Relaxed surfaces of Nb5N6 (C2/m)

Miller indices refer to the conventional cell with roughly a = 5.3 Å, b = 9.2 Å, c = 5.3 Å, beta = 109.5°. A slab's termination, or an adsorbate's site, needn't be the most stable one. Unless it was free, the lattice is the bulk crystal's, which may come from another functional.

A (131) slab (24 N and 20 Nb atoms), relaxed in r2SCAN:
44
Lattice="6.9041 0 0 2.6926 8.1488 0 0 0 21.5659" pbc="T T F"
N 2.718 1.353 7.308
N 1.405 4.069 7.382
N 9.492 8.114 7.356
N 5.501 2.703 7.495
N 6.721 6.838 7.51
Nb 3.272 3.393 7.635
Nb 6.352 4.778 7.649
N 4.219 5.367 7.574
Nb 4.604 7.575 7.627
Nb 4.912 0.585 7.663
Nb 0.687 1.985 7.683
N 3.333 3.325 9.608
Nb 8.168 4.09 9.6
Nb 2.792 8.123 9.55
N 4.918 0.645 9.66
N 7.495 2.035 9.719
Nb 4.126 5.402 9.666
Nb 6.852 6.706 9.665
N 4.833 7.482 9.668
Nb 5.409 2.799 9.802
N 6.145 4.738 9.796
N 2.029 6.109 9.767
N 2.768 1.356 11.77
Nb 3.503 3.295 11.764
N 1.417 4.059 11.847
N 9.576 8.133 11.799
Nb 4.786 0.692 11.9
N 3.995 5.448 11.906
N 6.772 6.76 11.898
Nb 4.753 7.537 11.901
Nb 0.745 2.003 11.966
N 5.579 2.769 11.958
Nb 8.813 6.12 12.016
Nb 2.56 1.316 13.917
Nb 5.64 2.701 13.931
Nb 8.225 4.108 13.883
Nb 4 5.508 13.903
Nb 7 6.667 13.938
N 4.693 0.727 13.992
N 3.411 3.391 14.071
N 4.884 7.404 14.055
N 7.507 2.024 14.184
N 2.112 6.129 14.21
N 6.194 4.741 14.258

A (131) slab with H added as an adsorbate (1 H, 24 N and 20 Nb atoms), relaxed in r2SCAN with the first 22 atoms held:
45
Lattice="6.9041 0 0 2.6926 8.1488 0 0 0 21.5659" pbc="T T F"
N 2.718 1.353 6.058
N 1.405 4.069 6.132
N 9.492 8.114 6.106
N 5.501 2.703 6.245
N 4.219 5.367 6.324
N 6.721 6.838 6.26
Nb 4.912 0.585 6.413
Nb 0.687 1.985 6.433
Nb 3.272 3.393 6.385
Nb 6.352 4.778 6.399
Nb 4.604 7.575 6.377
Nb 2.792 8.123 8.3
N 4.918 0.645 8.41
N 3.333 3.325 8.358
Nb 8.168 4.09 8.35
Nb 4.126 5.402 8.416
Nb 6.852 6.706 8.415
N 4.833 7.482 8.418
N 7.495 2.035 8.469
N 6.145 4.738 8.546
N 2.029 6.109 8.517
Nb 5.409 2.799 8.552
N 2.796 1.367 10.533
Nb 3.502 3.312 10.527
Nb 4.809 0.709 10.612
N 1.427 4.051 10.585
N 6.774 6.774 10.635
N 9.566 8.134 10.564
Nb 0.766 1.983 10.688
N 5.596 2.806 10.669
N 3.992 5.462 10.653
Nb 4.737 7.562 10.653
Nb 8.819 6.12 10.757
Nb 5.629 2.825 12.626
Nb 8.244 4.127 12.62
Nb 2.519 1.313 12.7
Nb 3.964 5.544 12.651
Nb 6.961 6.614 12.665
N 4.763 0.73 12.819
N 3.426 3.407 12.843
N 4.883 7.417 12.839
N 7.513 2.038 12.894
N 6.179 4.762 12.962
N 2.073 6.166 12.971
H 5.575 0.437 13.371

A (131) slab with H added as an adsorbate (1 H, 24 N and 20 Nb atoms), relaxed in r2SCAN with the first 22 atoms held:
45
Lattice="6.9041 0 0 2.6926 8.1488 0 0 0 21.5659" pbc="T T F"
N 2.718 1.353 6.058
N 1.405 4.069 6.132
N 9.492 8.114 6.106
N 5.501 2.703 6.245
N 4.219 5.367 6.324
N 6.721 6.838 6.26
Nb 4.912 0.585 6.413
Nb 0.687 1.985 6.433
Nb 3.272 3.393 6.385
Nb 6.352 4.778 6.399
Nb 4.604 7.575 6.377
Nb 2.792 8.123 8.3
N 4.918 0.645 8.41
N 3.333 3.325 8.358
Nb 8.168 4.09 8.35
Nb 4.126 5.402 8.416
Nb 6.852 6.706 8.415
N 4.833 7.482 8.418
N 7.495 2.035 8.469
N 6.145 4.738 8.546
N 2.029 6.109 8.517
Nb 5.409 2.799 8.552
N 2.74 1.342 10.537
Nb 3.483 3.263 10.522
N 9.575 8.123 10.549
Nb 4.739 0.697 10.641
N 1.408 4.058 10.61
N 3.993 5.432 10.644
Nb 4.758 7.519 10.63
Nb 0.732 2.012 10.734
N 5.564 2.749 10.703
N 6.773 6.749 10.654
Nb 8.812 6.117 10.766
Nb 4.012 5.488 12.638
N 4.722 0.701 12.719
Nb 5.644 2.659 12.689
Nb 8.215 4.079 12.654
Nb 6.997 6.665 12.695
N 3.414 3.377 12.768
N 4.89 7.396 12.773
Nb 2.544 1.312 12.855
N 2.117 6.105 12.94
N 7.507 2.001 12.965
N 6.193 4.727 13.005
H 2.656 1.402 14.664

A (131) slab (24 N and 20 Nb atoms), relaxed in HSE06+D4 with the first 22 atoms held:
44
Lattice="6.9041 0 0 2.6926 8.1488 0 0 0 21.5659" pbc="T T F"
N 2.718 1.353 6.058
N 1.405 4.069 6.132
N 9.492 8.114 6.106
N 5.501 2.703 6.245
N 4.219 5.367 6.324
N 6.721 6.838 6.26
Nb 4.912 0.585 6.413
Nb 0.687 1.985 6.433
Nb 3.272 3.393 6.385
Nb 6.352 4.778 6.399
Nb 4.604 7.575 6.377
Nb 2.792 8.123 8.3
N 4.918 0.645 8.41
N 3.333 3.325 8.358
Nb 8.168 4.09 8.35
Nb 4.126 5.402 8.416
Nb 6.852 6.706 8.415
N 4.833 7.482 8.418
N 7.495 2.035 8.469
N 6.145 4.738 8.546
N 2.029 6.109 8.517
Nb 5.409 2.799 8.552
N 2.757 1.349 10.451
Nb 3.502 3.271 10.482
N 9.574 8.133 10.525
Nb 4.756 0.698 10.599
N 1.423 4.042 10.552
N 3.979 5.449 10.621
N 6.778 6.768 10.618
Nb 4.745 7.547 10.607
Nb 0.762 1.992 10.664
N 5.582 2.748 10.678
Nb 8.81 6.098 10.729
Nb 2.569 1.295 12.594
Nb 5.663 2.723 12.616
Nb 8.236 4.121 12.573
Nb 3.959 5.513 12.59
Nb 7.001 6.642 12.627
N 4.682 0.734 12.661
N 4.888 7.395 12.742
N 3.424 3.404 12.751
N 7.513 2.036 12.852
N 6.196 4.727 12.914
N 2.099 6.144 12.903

A (131) slab with H added as an adsorbate (1 H, 24 N and 20 Nb atoms), relaxed in HSE06+D4 with the first 22 atoms held:
45
Lattice="6.9041 0 0 2.6926 8.1488 0 0 0 21.5659" pbc="T T F"
N 2.718 1.353 6.058
N 1.405 4.069 6.132
N 9.492 8.114 6.106
N 5.501 2.703 6.245
N 4.219 5.367 6.324
N 6.721 6.838 6.26
Nb 4.912 0.585 6.413
Nb 0.687 1.985 6.433
Nb 3.272 3.393 6.385
Nb 6.352 4.778 6.399
Nb 4.604 7.575 6.377
Nb 2.792 8.123 8.3
N 4.918 0.645 8.41
N 3.333 3.325 8.358
Nb 8.168 4.09 8.35
Nb 4.126 5.402 8.416
Nb 6.852 6.706 8.415
N 4.833 7.482 8.418
N 7.495 2.035 8.469
N 6.145 4.738 8.546
N 2.029 6.109 8.517
Nb 5.409 2.799 8.552
N 6.872 0 10.539
N 2.783 1.385 10.458
Nb 3.503 3.336 10.483
N 1.428 4.056 10.549
Nb 4.755 0.724 10.595
Nb 0.79 1.989 10.633
N 5.592 2.788 10.627
N 3.977 5.483 10.63
N 6.782 6.78 10.601
Nb 4.752 7.577 10.612
Nb 8.811 6.116 10.726
Nb 2.537 1.301 12.627
Nb 5.629 2.828 12.558
Nb 8.244 4.145 12.565
Nb 3.935 5.555 12.6
Nb 6.96 6.602 12.611
N 4.749 0.744 12.771
N 7.515 2.059 12.798
N 3.429 3.435 12.777
N 4.887 7.411 12.781
N 6.177 4.757 12.862
N 2.064 6.179 12.921
H 5.529 0.447 13.36
